Relaxed structures: Fm-3m ScSe(100) on R-3m CsICl2(11-20)

9 cells of ScSe(100) on 3 of CsICl2(11-20), with [01-3] along [2-201]; the film is strained by +3.0% and −4.0% in the plane and +0.4% along its normal. The learned potential PET-MAD placed the film on the substrate, for up to three pairs of terminations. DFT then relaxed up to 6 Å on each side of the interface, with the rest of the substrate held and the rest of the film rigid, and the same atoms of each slab alone.

The interface (36 Cl, 18 Cs, 18 I, 45 Sc and 45 Se atoms), relaxed in r2SCAN+rVV10:
162
Lattice="-1.7009 8.1012 0 -16.3306 0 0 0 0 44.8" pbc="T T F"
Cl -11.784 1.787 6.831
Cl -6.341 1.787 6.831
Cl -0.897 1.787 6.831
Cl -17.146 6.301 6.834
Cl -11.703 6.301 6.834
Cl -6.26 6.301 6.834
I -15.318 8.097 6.788
I -9.874 8.097 6.788
I -4.431 8.097 6.788
Cs -14.461 4.049 7.138
Cs -9.018 4.049 7.138
Cs -3.574 4.049 7.138
Cs -12.597 8.097 10.022
Cs -7.154 8.097 10.022
Cs -1.71 8.097 10.022
Cl -13.643 2.339 10.119
Cl -8.199 2.339 10.119
Cl -2.756 2.339 10.119
I -11.742 4.047 10.119
I -6.299 4.047 10.119
I -0.855 4.047 10.119
Cl -15.286 5.757 10.113
Cl -9.843 5.757 10.113
Cl -4.399 5.757 10.113
I -13.609 0 13.232
I -8.165 0 13.232
I -2.722 0 13.232
Cl -11.695 1.688 13.232
Cl -6.251 1.688 13.232
Cl -0.808 1.688 13.232
Cs -14.459 4.051 13.232
Cs -9.016 4.051 13.232
Cs -3.572 4.051 13.232
Cl -17.224 6.413 13.232
Cl -11.78 6.413 13.232
Cl -6.336 6.413 13.232
Cs -10.887 0 16.35
Cs -5.444 0 16.35
Cs 0 0 16.35
Cl -13.651 2.363 16.35
Cl -8.208 2.363 16.35
Cl -2.764 2.363 16.35
I -11.737 4.051 16.35
I -6.294 4.051 16.35
I -0.85 4.051 16.35
Cl -15.267 5.739 16.35
Cl -9.824 5.739 16.35
Cl -4.38 5.739 16.35
Cs -3.446 4.172 19.248
I -7.939 0.428 19.366
Cl -11.82 1.711 19.432
Cs -14.581 3.931 19.407
Cs -9.062 4.157 19.421
Cl -6.246 6.295 19.489
I -2.791 0.016 19.593
I -15.308 8.074 19.554
Cl -0.921 1.79 19.718
Cl -17.224 6.302 19.692
Cl -11.93 5.278 20.409
Cl -5.368 3.236 21.761
Cs -12.233 7.989 22.088
Cs -7.597 7.997 22.228
Cs -17.831 8.094 22.596
Cl -4.457 6.426 22.996
Sc -4.73 4.178 23.81
Cl -15.091 3.03 23.905
I -1.864 4.33 23.869
I -11.634 2.804 24.134
I -7.407 5.013 24.28
Cl -14.883 7.125 24.395
Cl -8.05 1.554 24.48
Cl -4.203 1.629 24.513
Cl -10.768 6.313 24.551
Sc -16.052 3.6 25.95
Sc -8.137 1.766 26.817
Sc -11.924 2.751 26.822
Sc -14.747 7.255 26.754
Sc -4.226 0.99 26.932
Sc -10.898 6.307 26.865
Se -4.623 6.742 26.922
Se -10.599 0.456 27.049
Se -14.495 1.457 27.005
Se -1.798 2.247 27.02
Se -13.396 4.959 27.001
Se -17.035 5.869 27.04
Se -8.393 7.667 27.027
Se -5.758 3.14 27.068
Se -9.508 4.045 27.108
Sc -7.044 5.413 27.109
Sc -2.235 8.034 27.265
Se -4.286 0.907 29.717
Sc -14.461 1.347 29.731
Se -8.113 1.814 29.711
Sc -1.812 2.26 29.716
Se -11.966 2.713 29.704
Sc -5.642 3.195 29.729
Se -15.75 3.624 29.744
Se -3.231 4.498 29.731
Sc -13.358 4.963 29.732
Sc -17.156 5.859 29.72
Se -10.898 6.311 29.709
Sc -4.571 6.762 29.654
Se -14.705 7.238 29.691
Sc -8.441 7.647 29.739
Sc -10.562 0.473 29.769
Sc -9.503 4.064 29.783
Se -7.05 5.419 29.786
Se -2.195 8.095 29.836
Sc -0.485 0.016 32.477
Se -10.559 0.466 32.477
Sc -4.303 0.916 32.477
Se -14.377 1.366 32.477
Sc -8.121 1.816 32.477
Se -1.865 2.266 32.477
Sc -11.939 2.716 32.477
Se -5.683 3.166 32.477
Sc -15.757 3.616 32.477
Se -9.501 4.066 32.477
Sc -3.245 4.516 32.477
Se -13.319 4.966 32.477
Sc -7.063 5.416 32.477
Se -17.137 5.867 32.477
Sc -10.881 6.316 32.477
Se -4.624 6.767 32.477
Sc -14.699 7.217 32.477
Se -8.442 7.667 32.477
Se -0.489 0.007 35.127
Se -4.307 0.907 35.127
Se -8.125 1.807 35.127
Se -11.943 2.707 35.127
Se -15.761 3.607 35.127
Se -3.248 4.507 35.127
Se -7.066 5.407 35.127
Se -10.884 6.308 35.127
Se -14.702 7.208 35.127
Sc -10.561 0.457 35.286
Sc -14.379 1.357 35.286
Sc -1.867 2.257 35.286
Sc -5.685 3.157 35.286
Sc -9.503 4.057 35.286
Sc -13.321 4.957 35.286
Sc -17.139 5.857 35.286
Sc -4.626 6.758 35.286
Sc -8.444 7.658 35.286
Sc -0.49 0.008 37.697
Sc -4.308 0.908 37.697
Sc -8.126 1.808 37.697
Sc -11.944 2.708 37.697
Sc -15.762 3.609 37.697
Sc -3.249 4.509 37.697
Sc -7.067 5.409 37.697
Sc -10.885 6.309 37.697
Sc -14.703 7.209 37.697
Se -10.563 0.457 38.075
Se -14.381 1.357 38.075
Se -1.869 2.257 38.075
Se -5.687 3.158 38.075
Se -9.505 4.058 38.075
Se -13.323 4.958 38.075
Se -17.141 5.858 38.075
Se -4.628 6.758 38.075
Se -8.446 7.658 38.075

The strained slab of Fm-3m ScSe(100) alone (45 Sc and 45 Se atoms), relaxed in r2SCAN+rVV10:
90
Lattice="-1.7009 8.1012 0 -16.3306 0 0 0 0 25.6" pbc="T T F"
Se -10.55 0.473 7.085
Se -14.367 1.374 7.084
Se -1.855 2.273 7.084
Se -5.673 3.174 7.085
Se -9.491 4.074 7.085
Se -13.309 4.974 7.085
Se -17.127 5.874 7.084
Se -4.614 6.774 7.085
Se -8.432 7.675 7.085
Sc -0.475 0.024 7.573
Sc -4.293 0.923 7.573
Sc -8.111 1.824 7.574
Sc -11.929 2.724 7.573
Sc -15.748 3.624 7.573
Sc -3.234 4.524 7.573
Sc -7.053 5.424 7.573
Sc -10.87 6.325 7.573
Sc -14.69 7.224 7.573
Sc -10.548 0.474 9.872
Sc -14.368 1.373 9.871
Sc -1.853 2.274 9.871
Sc -5.673 3.173 9.872
Sc -9.489 4.074 9.872
Sc -13.309 4.974 9.872
Sc -17.126 5.874 9.871
Sc -4.613 6.775 9.872
Sc -8.433 7.674 9.872
Se -0.474 0.023 10.157
Se -4.292 0.924 10.157
Se -8.11 1.824 10.158
Se -11.928 2.724 10.157
Se -15.746 3.624 10.157
Se -3.234 4.524 10.157
Se -7.051 5.425 10.157
Se -10.87 6.324 10.157
Se -14.687 7.225 10.157
Sc -0.473 0.027 12.81
Se -10.547 0.477 12.81
Sc -4.291 0.927 12.81
Se -14.365 1.377 12.81
Sc -8.109 1.827 12.81
Se -1.852 2.277 12.81
Sc -11.927 2.727 12.81
Se -5.67 3.177 12.81
Sc -15.745 3.627 12.81
Se -9.488 4.077 12.81
Sc -3.232 4.527 12.81
Se -13.306 4.977 12.81
Sc -7.05 5.428 12.81
Se -17.124 5.878 12.81
Sc -10.868 6.328 12.81
Se -4.612 6.778 12.81
Sc -14.686 7.228 12.81
Se -8.43 7.678 12.81
Se -0.476 0.018 15.46
Se -4.294 0.918 15.46
Se -8.112 1.818 15.46
Se -11.93 2.718 15.46
Se -15.748 3.618 15.46
Se -3.235 4.519 15.46
Se -7.054 5.419 15.46
Se -10.871 6.319 15.46
Se -14.69 7.219 15.46
Sc -10.549 0.468 15.619
Sc -14.367 1.368 15.619
Sc -1.854 2.268 15.619
Sc -5.672 3.168 15.619
Sc -9.49 4.068 15.619
Sc -13.308 4.968 15.619
Sc -17.126 5.869 15.619
Sc -4.613 6.769 15.619
Sc -8.431 7.669 15.619
Sc -0.477 0.019 18.03
Sc -4.295 0.919 18.03
Sc -8.113 1.819 18.03
Sc -11.931 2.72 18.03
Sc -15.749 3.62 18.03
Sc -3.236 4.52 18.03
Sc -7.054 5.42 18.03
Sc -10.872 6.32 18.03
Sc -14.69 7.22 18.03
Se -10.551 0.468 18.408
Se -14.369 1.368 18.408
Se -1.856 2.269 18.408
Se -5.674 3.169 18.408
Se -9.492 4.069 18.408
Se -13.31 4.969 18.408
Se -17.128 5.869 18.408
Se -4.615 6.769 18.408
Se -8.433 7.669 18.408
